Relaxed structures from a DFT study of CF2 adsorbed on bare Ti(0001)

They can include metastable forms and reference structures, such as a clean host or a free molecule. Learned potentials proposed many of the starting structures, and made any amorphous part.

A slab (CF2Ti64, net moment 3.4 μB), relaxed in r2SCAN+rVV10 with the first 32 atoms held:
67
Lattice="11.7103 0 0 -5.8552 10.1414 0 0 0 24" pbc="T T F"
Ti 0 1.69 5
Ti 2.928 1.69 5
Ti 5.855 1.69 5
Ti 8.783 1.69 5
Ti -1.464 4.226 5
Ti 1.464 4.226 5
Ti 4.391 4.226 5
Ti 7.319 4.226 5
Ti -2.928 6.761 5
Ti 0 6.761 5
Ti 2.928 6.761 5
Ti 5.855 6.761 5
Ti -4.391 9.296 5
Ti -1.464 9.296 5
Ti 1.464 9.296 5
Ti 4.391 9.296 5
Ti 1.464 0.845 7.313
Ti 4.391 0.845 7.313
Ti 7.319 0.845 7.313
Ti 10.246 0.845 7.313
Ti 0 3.381 7.313
Ti 2.928 3.381 7.313
Ti 5.855 3.381 7.313
Ti 8.783 3.381 7.313
Ti -1.464 5.916 7.313
Ti 1.464 5.916 7.313
Ti 4.391 5.916 7.313
Ti 7.319 5.916 7.313
Ti -2.928 8.451 7.313
Ti 0 8.451 7.313
Ti 2.928 8.451 7.313
Ti 5.855 8.451 7.313
Ti 2.847 1.744 9.727
Ti 5.911 1.727 9.717
Ti 0.037 6.684 9.732
Ti -1.429 9.284 9.699
Ti -0.019 1.66 9.762
Ti 8.704 1.667 9.816
Ti -1.514 4.178 9.772
Ti 1.434 4.226 9.763
Ti 4.381 4.203 9.777
Ti 7.337 4.281 9.76
Ti 2.892 6.732 9.773
Ti 5.859 6.782 9.762
Ti -2.893 6.875 9.843
Ti -4.289 9.311 9.808
Ti 1.517 9.327 9.75
Ti 4.467 9.254 9.775
Ti 4.322 0.928 11.79
Ti 10.149 0.826 11.928
Ti 5.861 3.396 11.939
Ti -1.459 5.861 11.943
Ti 7.339 5.946 11.94
Ti 0.018 8.325 11.871
Ti 2.973 8.423 11.932
Ti 1.41 0.855 12.039
Ti -0.026 3.348 11.95
Ti 8.703 3.339 11.995
Ti 2.889 3.422 11.967
Ti 1.49 5.869 12.004
Ti 4.424 5.946 11.954
Ti 5.99 8.461 12.031
Ti 7.073 0.701 12.096
Ti -2.719 8.643 12.203
C -0.83 9.694 13.138
F -4.357 9.373 13.339
F -0.789 9.788 14.523

A slab (CF2Ti64, net moment 4.9 μB), relaxed in r2SCAN+rVV10 with the first 32 atoms held:
67
Lattice="11.7103 0 0 -5.8552 10.1414 0 0 0 24" pbc="T T F"
Ti 0 1.69 5
Ti 2.928 1.69 5
Ti 5.855 1.69 5
Ti 8.783 1.69 5
Ti -1.464 4.226 5
Ti 1.464 4.226 5
Ti 4.391 4.226 5
Ti 7.319 4.226 5
Ti -2.928 6.761 5
Ti 0 6.761 5
Ti 2.928 6.761 5
Ti 5.855 6.761 5
Ti -4.391 9.296 5
Ti -1.464 9.296 5
Ti 1.464 9.296 5
Ti 4.391 9.296 5
Ti 1.464 0.845 7.313
Ti 4.391 0.845 7.313
Ti 7.319 0.845 7.313
Ti 10.246 0.845 7.313
Ti 0 3.381 7.313
Ti 2.928 3.381 7.313
Ti 5.855 3.381 7.313
Ti 8.783 3.381 7.313
Ti -1.464 5.916 7.313
Ti 1.464 5.916 7.313
Ti 4.391 5.916 7.313
Ti 7.319 5.916 7.313
Ti -2.928 8.451 7.313
Ti 0 8.451 7.313
Ti 2.928 8.451 7.313
Ti 5.855 8.451 7.313
Ti 3.041 1.7 9.642
Ti 8.769 1.698 9.724
Ti 5.859 1.769 9.695
Ti 4.4 4.249 9.691
Ti 2.81 6.684 9.712
Ti -4.264 9.238 9.745
Ti 1.397 4.037 9.817
Ti -1.397 4.116 9.774
Ti 7.294 4.315 9.771
Ti -2.905 6.713 9.794
Ti -0.032 6.714 9.756
Ti 5.836 6.874 9.796
Ti 4.265 9.205 9.755
Ti -1.412 9.299 9.812
Ti 1.47 9.261 9.83
Ti -0.033 1.387 9.978
Ti 4.337 5.91 11.825
Ti 1.948 0.866 11.935
Ti 7.153 0.883 11.887
Ti 3.01 3.378 11.911
Ti 8.701 3.434 11.922
Ti 5.835 3.462 11.948
Ti -1.476 5.794 11.943
Ti 1.395 5.775 11.942
Ti 4.556 0.822 11.977
Ti 7.218 6.059 12.002
Ti 2.995 8.244 12.001
Ti 0.025 8.307 11.997
Ti -2.865 8.385 12.016
Ti -0.083 3.108 12.124
Ti 5.92 8.997 12.061
Ti 9.762 0.723 12.15
C -0.001 1.039 12.178
F 7.23 7.748 13.191
F 4.208 9.199 13.363

A slab (CF2Ti64, net moment 10.3 μB), relaxed in rev-vdW-DF2 with the first 32 atoms held:
67
Lattice="11.6682 0 0 -5.8341 10.1049 0 0 0 23.9136" pbc="T T F"
Ti 0 1.684 4.982
Ti 2.917 1.684 4.982
Ti 5.834 1.684 4.982
Ti 8.751 1.684 4.982
Ti -1.459 4.211 4.982
Ti 1.459 4.211 4.982
Ti 4.375 4.211 4.982
Ti 7.293 4.211 4.982
Ti -2.917 6.737 4.982
Ti 0 6.737 4.982
Ti 2.917 6.737 4.982
Ti 5.834 6.737 4.982
Ti -4.375 9.262 4.982
Ti -1.459 9.262 4.982
Ti 1.459 9.262 4.982
Ti 4.375 9.262 4.982
Ti 1.459 0.842 7.287
Ti 4.375 0.842 7.287
Ti 7.293 0.842 7.287
Ti 10.209 0.842 7.287
Ti 0 3.369 7.287
Ti 2.918 3.369 7.287
Ti 5.834 3.369 7.287
Ti 8.751 3.369 7.287
Ti -1.459 5.895 7.287
Ti 1.459 5.895 7.287
Ti 4.375 5.895 7.287
Ti 7.293 5.895 7.287
Ti -2.917 8.421 7.287
Ti 0 8.421 7.287
Ti 2.918 8.421 7.287
Ti 5.834 8.421 7.287
Ti 8.661 1.644 9.646
Ti -0.112 1.78 9.631
Ti 7.244 4.22 9.64
Ti -2.907 6.617 9.636
Ti -4.394 9.273 9.608
Ti 3.003 1.682 9.695
Ti 1.414 4.122 9.699
Ti -1.415 4.221 9.658
Ti 4.358 4.291 9.651
Ti 2.926 6.738 9.653
Ti -0.053 6.758 9.662
Ti 5.874 6.838 9.741
Ti -1.394 9.306 9.722
Ti 1.476 9.255 9.73
Ti 4.478 9.278 9.713
Ti 5.77 1.646 9.771
Ti 1.351 0.911 11.712
Ti -2.948 8.315 11.715
Ti 10.123 0.884 11.83
Ti 2.966 3.381 11.809
Ti 5.79 3.407 11.797
Ti 8.738 3.354 11.75
Ti 1.485 5.89 11.773
Ti 3.032 8.394 11.809
Ti 7.272 0.84 11.916
Ti -0.042 3.389 11.931
Ti 7.276 5.841 11.856
Ti -1.42 5.856 11.862
Ti 4.409 5.962 11.854
Ti 0.036 8.351 11.895
Ti 6.001 8.53 11.979
Ti 4.226 0.721 12.094
C -3.353 9.888 13.011
F 0.012 10.037 13.136
F -3.269 9.915 14.4

A slab (CF2Ti64, net moment 3.6 μB), relaxed in vdW-DF2 with the first 32 atoms held:
67
Lattice="11.8977 0 0 -5.9488 10.3037 0 0 0 24.384" pbc="T T F"
Ti 0 1.717 5.08
Ti 2.975 1.717 5.08
Ti 5.949 1.717 5.08
Ti 8.924 1.717 5.08
Ti -1.487 4.294 5.08
Ti 1.487 4.294 5.08
Ti 4.461 4.294 5.08
Ti 7.436 4.294 5.08
Ti -2.975 6.869 5.08
Ti 0 6.869 5.08
Ti 2.975 6.869 5.08
Ti 5.949 6.869 5.08
Ti -4.461 9.445 5.08
Ti -1.487 9.445 5.08
Ti 1.487 9.445 5.08
Ti 4.461 9.445 5.08
Ti 1.487 0.859 7.43
Ti 4.461 0.859 7.43
Ti 7.436 0.859 7.43
Ti 10.41 0.859 7.43
Ti 0 3.435 7.43
Ti 2.975 3.435 7.43
Ti 5.949 3.435 7.43
Ti 8.924 3.435 7.43
Ti -1.487 6.011 7.43
Ti 1.487 6.011 7.43
Ti 4.461 6.011 7.43
Ti 7.436 6.011 7.43
Ti -2.975 8.586 7.43
Ti 0 8.586 7.43
Ti 2.975 8.586 7.43
Ti 5.949 8.586 7.43
Ti 0.019 1.725 9.837
Ti 5.93 1.725 9.837
Ti 8.922 1.766 9.791
Ti -2.974 6.867 9.823
Ti 2.975 1.696 9.874
Ti -1.514 4.253 9.862
Ti 1.466 4.322 9.876
Ti 4.483 4.322 9.876
Ti 7.463 4.253 9.862
Ti 0.054 6.873 9.851
Ti 2.975 6.854 9.857
Ti 5.894 6.874 9.851
Ti -4.476 9.401 9.875
Ti -1.475 9.402 9.875
Ti 1.492 9.431 9.917
Ti 4.458 9.431 9.917
C -2.975 10.255 11.12
Ti 7.477 0.935 11.99
Ti 10.369 0.934 11.989
Ti -1.475 6.041 11.982
Ti 7.424 6.041 11.982
Ti 0.002 3.422 12.073
Ti 5.946 3.422 12.072
Ti 8.924 3.428 12.12
Ti 2.975 3.471 12.087
Ti 1.505 6.045 12.102
Ti 4.444 6.046 12.102
Ti 2.975 8.534 12.116
Ti -0.011 8.501 12.223
Ti 5.96 8.501 12.224
Ti 1.499 0.919 12.272
Ti 4.451 0.919 12.274
Ti -2.975 8.545 12.336
F -4.568 9.546 13.546
F -1.383 9.546 13.548

A slab (CF2Ti64, net moment 9.8 μB), relaxed in rev-vdW-DF2 with the first 32 atoms held:
67
Lattice="11.6682 0 0 -5.8341 10.1049 0 0 0 23.9136" pbc="T T F"
Ti 0 1.684 4.982
Ti 2.917 1.684 4.982
Ti 5.834 1.684 4.982
Ti 8.751 1.684 4.982
Ti -1.459 4.211 4.982
Ti 1.459 4.211 4.982
Ti 4.375 4.211 4.982
Ti 7.293 4.211 4.982
Ti -2.917 6.737 4.982
Ti 0 6.737 4.982
Ti 2.917 6.737 4.982
Ti 5.834 6.737 4.982
Ti -4.375 9.262 4.982
Ti -1.459 9.262 4.982
Ti 1.459 9.262 4.982
Ti 4.375 9.262 4.982
Ti 1.459 0.842 7.287
Ti 4.375 0.842 7.287
Ti 7.293 0.842 7.287
Ti 10.209 0.842 7.287
Ti 0 3.369 7.287
Ti 2.918 3.369 7.287
Ti 5.834 3.369 7.287
Ti 8.751 3.369 7.287
Ti -1.459 5.895 7.287
Ti 1.459 5.895 7.287
Ti 4.375 5.895 7.287
Ti 7.293 5.895 7.287
Ti -2.917 8.421 7.287
Ti 0 8.421 7.287
Ti 2.918 8.421 7.287
Ti 5.834 8.421 7.287
Ti 3.069 1.731 9.546
Ti 5.78 1.82 9.605
Ti 4.365 4.305 9.578
Ti 2.834 6.701 9.647
Ti -4.272 9.206 9.635
Ti 8.76 1.745 9.663
Ti 1.393 3.995 9.726
Ti -1.405 4.133 9.673
Ti 7.264 4.33 9.666
Ti -2.891 6.738 9.719
Ti -0.077 6.681 9.652
Ti 1.468 9.134 9.653
Ti 4.205 9.253 9.708
Ti 5.763 6.898 9.773
Ti -1.372 9.37 9.757
Ti -0.045 1.428 9.85
Ti 7.112 0.777 11.61
Ti 1.998 0.891 11.752
Ti 3.079 3.363 11.774
Ti 5.812 3.452 11.785
Ti 8.649 3.485 11.814
Ti 1.418 5.773 11.791
Ti 4.301 5.852 11.787
Ti -0.126 3.144 11.945
Ti -1.471 5.79 11.851
Ti 7.214 6.043 11.892
Ti 0.068 8.272 11.858
Ti -2.806 8.428 11.918
C 0.013 1.062 12.046
Ti 2.995 8.253 11.95
Ti 5.926 9.032 11.99
Ti 4.642 0.741 12.133
Ti 9.721 0.792 12.152
F -4.433 7.747 13.085
F 4.192 9.184 13.335

A slab (CF2Ti64, net moment 3.1 μB), relaxed in vdW-DF2 with the first 32 atoms held:
67
Lattice="11.8977 0 0 -5.9488 10.3037 0 0 0 24.384" pbc="T T F"
Ti 0 1.717 5.08
Ti 2.975 1.717 5.08
Ti 5.949 1.717 5.08
Ti 8.924 1.717 5.08
Ti -1.487 4.294 5.08
Ti 1.487 4.294 5.08
Ti 4.461 4.294 5.08
Ti 7.436 4.294 5.08
Ti -2.975 6.869 5.08
Ti 0 6.869 5.08
Ti 2.975 6.869 5.08
Ti 5.949 6.869 5.08
Ti -4.461 9.445 5.08
Ti -1.487 9.445 5.08
Ti 1.487 9.445 5.08
Ti 4.461 9.445 5.08
Ti 1.487 0.859 7.43
Ti 4.461 0.859 7.43
Ti 7.436 0.859 7.43
Ti 10.41 0.859 7.43
Ti 0 3.435 7.43
Ti 2.975 3.435 7.43
Ti 5.949 3.435 7.43
Ti 8.924 3.435 7.43
Ti -1.487 6.011 7.43
Ti 1.487 6.011 7.43
Ti 4.461 6.011 7.43
Ti 7.436 6.011 7.43
Ti -2.975 8.586 7.43
Ti 0 8.586 7.43
Ti 2.975 8.586 7.43
Ti 5.949 8.586 7.43
Ti 3.125 1.765 9.741
Ti 5.899 1.839 9.797
Ti 8.925 1.761 9.848
Ti 4.463 4.378 9.765
Ti 7.417 4.394 9.85
Ti -0.061 6.809 9.845
Ti 2.889 6.827 9.838
Ti -4.372 9.392 9.819
Ti 1.426 4.095 9.917
Ti -1.436 4.205 9.868
Ti -2.947 6.866 9.916
Ti 5.897 7.01 9.946
Ti 1.503 9.329 9.852
Ti 4.313 9.414 9.893
Ti -1.414 9.546 9.943
Ti -0.048 1.474 10.049
Ti 7.25 0.813 11.866
Ti 2.016 0.911 11.997
Ti 3.133 3.447 12.009
Ti 5.925 3.529 12.02
Ti 8.819 3.539 12.045
Ti 1.445 5.898 12.046
Ti 4.384 5.969 12.011
Ti -1.488 5.907 12.086
Ti 7.356 6.133 12.124
Ti 0.05 8.45 12.085
Ti -0.106 3.243 12.186
Ti 3.012 8.415 12.18
Ti -2.877 8.598 12.15
Ti 6.047 9.239 12.213
Ti 4.698 0.776 12.341
C 0.014 1.136 12.324
Ti 9.933 0.815 12.377
F -4.545 7.879 13.324
F 4.238 9.365 13.579

A slab (Ti64, net moment 14.4 μB), relaxed in rev-vdW-DF2 with the first 32 atoms held:
64
Lattice="11.6682 0 0 -5.8341 10.1049 0 0 0 23.9136" pbc="T T F"
Ti 0 1.684 4.982
Ti 2.917 1.684 4.982
Ti 5.834 1.684 4.982
Ti 8.751 1.684 4.982
Ti -1.459 4.211 4.982
Ti 1.459 4.211 4.982
Ti 4.375 4.211 4.982
Ti 7.293 4.211 4.982
Ti -2.917 6.737 4.982
Ti 0 6.737 4.982
Ti 2.917 6.737 4.982
Ti 5.834 6.737 4.982
Ti -4.375 9.262 4.982
Ti -1.459 9.262 4.982
Ti 1.459 9.262 4.982
Ti 4.375 9.262 4.982
Ti 1.459 0.842 7.287
Ti 4.375 0.842 7.287
Ti 7.293 0.842 7.287
Ti 10.209 0.842 7.287
Ti 0 3.369 7.287
Ti 2.918 3.369 7.287
Ti 5.834 3.369 7.287
Ti 8.751 3.369 7.287
Ti -1.459 5.895 7.287
Ti 1.459 5.895 7.287
Ti 4.375 5.895 7.287
Ti 7.293 5.895 7.287
Ti -2.917 8.421 7.287
Ti 0 8.421 7.287
Ti 2.918 8.421 7.287
Ti 5.834 8.421 7.287
Ti -0.017 1.695 9.68
Ti 2.909 1.689 9.679
Ti 5.82 1.689 9.681
Ti 8.737 1.687 9.68
Ti -1.463 4.218 9.681
Ti 1.444 4.212 9.679
Ti 4.364 4.22 9.68
Ti 7.278 4.216 9.679
Ti -2.93 6.737 9.681
Ti -0.018 6.75 9.679
Ti 2.903 6.739 9.678
Ti 5.818 6.746 9.68
Ti -4.391 9.265 9.681
Ti -1.469 9.274 9.679
Ti 1.446 9.267 9.681
Ti 4.367 9.269 9.68
Ti 1.457 0.842 11.83
Ti 4.375 0.84 11.843
Ti 7.294 0.841 11.839
Ti 10.209 0.841 11.837
Ti 0.001 3.365 11.845
Ti 2.919 3.368 11.835
Ti 5.834 3.369 11.837
Ti 8.751 3.368 11.83
Ti -1.458 5.894 11.841
Ti 1.453 5.893 11.831
Ti 4.371 5.895 11.84
Ti 7.29 5.893 11.836
Ti -2.915 8.419 11.832
Ti -0.002 8.423 11.84
Ti 2.92 8.416 11.834
Ti 5.835 8.421 11.844

A slab (Ti64, net moment 4.5 μB), relaxed in vdW-DF2 with the first 32 atoms held:
64
Lattice="11.8977 0 0 -5.9488 10.3037 0 0 0 24.384" pbc="T T F"
Ti 0 1.717 5.08
Ti 2.975 1.717 5.08
Ti 5.949 1.717 5.08
Ti 8.924 1.717 5.08
Ti -1.487 4.294 5.08
Ti 1.487 4.294 5.08
Ti 4.461 4.294 5.08
Ti 7.436 4.294 5.08
Ti -2.975 6.869 5.08
Ti 0 6.869 5.08
Ti 2.975 6.869 5.08
Ti 5.949 6.869 5.08
Ti -4.461 9.445 5.08
Ti -1.487 9.445 5.08
Ti 1.487 9.445 5.08
Ti 4.461 9.445 5.08
Ti 1.487 0.859 7.43
Ti 4.461 0.859 7.43
Ti 7.436 0.859 7.43
Ti 10.41 0.859 7.43
Ti 0 3.435 7.43
Ti 2.975 3.435 7.43
Ti 5.949 3.435 7.43
Ti 8.924 3.435 7.43
Ti -1.487 6.011 7.43
Ti 1.487 6.011 7.43
Ti 4.461 6.011 7.43
Ti 7.436 6.011 7.43
Ti -2.975 8.586 7.43
Ti 0 8.586 7.43
Ti 2.975 8.586 7.43
Ti 5.949 8.586 7.43
Ti 0.001 1.724 9.868
Ti 2.975 1.722 9.868
Ti 5.947 1.724 9.868
Ti 8.922 1.726 9.868
Ti -1.49 4.298 9.868
Ti 1.485 4.301 9.868
Ti 4.464 4.301 9.868
Ti 7.439 4.298 9.868
Ti -2.974 6.879 9.868
Ti 0.002 6.875 9.868
Ti 2.975 6.874 9.867
Ti 5.946 6.875 9.868
Ti -4.461 9.451 9.868
Ti -1.489 9.452 9.868
Ti 1.488 9.452 9.867
Ti 4.461 9.452 9.867
Ti 1.488 0.858 12.066
Ti 4.462 0.858 12.068
Ti 7.435 0.859 12.065
Ti 10.411 0.858 12.064
Ti -0.001 3.435 12.066
Ti 2.975 3.435 12.063
Ti 5.95 3.435 12.065
Ti 8.924 3.434 12.071
Ti -1.488 6.01 12.064
Ti 1.489 6.009 12.068
Ti 4.46 6.01 12.068
Ti 7.437 6.01 12.064
Ti -2.975 8.586 12.068
Ti 0 8.586 12.065
Ti 2.975 8.585 12.064
Ti 5.949 8.586 12.066
